Relaxed structures: Fm-3m NbN(100) on P42/mnm MgF2(100)

3 cells of NbN(100) on 2 of MgF2(100), with [011] along [001]; the film is strained by −1.8% and −2.8% in the plane and +1.1% along its normal. The learned potential PET-MAD placed the film on the substrate, for up to three pairs of terminations. DFT then relaxed up to 6 Å on each side of the interface, with the rest of the substrate held and the rest of the film rigid, and the same atoms of each slab alone.

The interface (32 F, 16 Mg, 18 N and 18 Nb atoms), relaxed in r2SCAN+rVV10:
84
Lattice="3.0267 0 0 0 9.1727 0 0 0 44.8" pbc="T T F"
F 3.026 1.638 6.734
F 3.026 6.224 6.734
Mg 1.513 2.237 7.716
Mg 1.513 6.823 7.716
F 3.026 3.308 8.562
F 3.026 7.894 8.562
F 1.513 0.953 9.175
F 1.513 5.539 9.175
Mg 3.026 0.003 10.053
Mg 3.026 4.589 10.053
F 1.513 3.659 10.942
F 1.513 8.246 10.942
F 0 1.375 11.463
F 0 5.961 11.463
Mg 1.513 2.293 12.363
Mg 1.513 6.88 12.363
F 0 3.198 13.268
F 0 7.784 13.268
F 1.513 0.905 13.751
F 1.513 5.491 13.751
Mg 0 0 14.656
Mg 0 4.586 14.656
F 1.513 3.682 15.561
F 1.513 8.268 15.561
F 0 1.388 16.045
F 0 5.975 16.045
Mg 1.513 2.293 16.95
Mg 1.513 6.88 16.95
F 0 3.198 17.854
F 0 7.784 17.854
F 1.513 0.905 18.338
F 1.513 5.491 18.338
Mg 0 0 19.243
Mg 0 4.586 19.243
F 1.513 8.276 20.079
F 1.513 3.638 20.207
F 0 6.009 20.578
F 0 1.305 20.775
Mg 1.514 6.95 21.46
Mg 1.514 2.212 21.692
F 0 7.888 22.308
F 0 3.169 22.559
F 1.514 5.548 22.782
F 1.514 0.876 23.305
Mg 0 4.734 23.733
Mg 0 8.883 24.037
F 1.514 7.65 24.467
F 1.514 4.146 24.753
N 0 9.116 26.25
N 0 5.986 26.516
Nb 1.513 7.538 26.734
N 0.001 2.914 26.755
Nb 1.513 1.372 26.895
Nb 1.514 4.457 26.954
Nb 0.001 9.036 28.741
Nb 0.001 5.976 28.814
Nb 0.001 2.952 28.94
N 1.514 7.5 28.932
N 1.514 1.417 29.061
N 1.514 4.461 29.19
N 0.001 9.007 30.874
N 0.001 6.062 31.048
N 0.001 2.914 31.345
Nb 1.514 1.268 31.465
Nb 1.514 4.566 31.496
Nb 1.514 7.569 31.478
N 1.514 1.339 33.604
Nb 0.001 2.868 33.604
N 1.514 4.396 33.604
Nb 0.001 5.925 33.604
N 1.514 7.454 33.604
Nb 0.001 8.983 33.604
N 0.002 2.868 35.781
N 0.002 5.925 35.781
N 0.002 8.983 35.781
Nb 1.515 1.339 35.997
Nb 1.515 4.397 35.997
Nb 1.515 7.454 35.997
Nb 0.008 2.862 37.93
Nb 0.008 5.92 37.93
Nb 0.008 8.977 37.93
N 1.522 1.334 38.227
N 1.522 4.392 38.227
N 1.522 7.45 38.227

The strained slab of Fm-3m NbN(100) alone (18 N and 18 Nb atoms), relaxed in r2SCAN+rVV10:
36
Lattice="3.0267 0 0 0 9.1727 0 0 0 25.6" pbc="T T F"
N 3.024 2.943 6.895
N 3.024 6 6.895
N 3.024 9.058 6.895
Nb 1.51 1.414 7.259
Nb 1.51 4.472 7.259
Nb 1.51 7.529 7.259
Nb 3.023 2.943 9.21
Nb 3.023 6 9.21
Nb 3.023 9.058 9.21
N 1.51 1.414 9.42
N 1.51 4.472 9.42
N 1.51 7.529 9.42
N 3.024 2.943 11.486
N 3.024 6.001 11.486
N 3.024 9.058 11.486
Nb 1.51 1.414 11.822
Nb 1.51 4.472 11.822
Nb 1.51 7.529 11.822
N 1.513 1.412 13.925
Nb 0 2.941 13.925
N 1.513 4.47 13.925
Nb 0 5.999 13.925
N 1.513 7.528 13.925
Nb 0 9.056 13.925
N 0.001 2.942 16.102
N 0.001 5.999 16.102
N 0.001 9.057 16.102
Nb 1.514 1.413 16.318
Nb 1.514 4.471 16.318
Nb 1.514 7.528 16.318
Nb 0.007 2.936 18.251
Nb 0.007 5.993 18.251
Nb 0.007 9.051 18.251
N 1.521 1.408 18.549
N 1.521 4.466 18.549
N 1.521 7.523 18.549
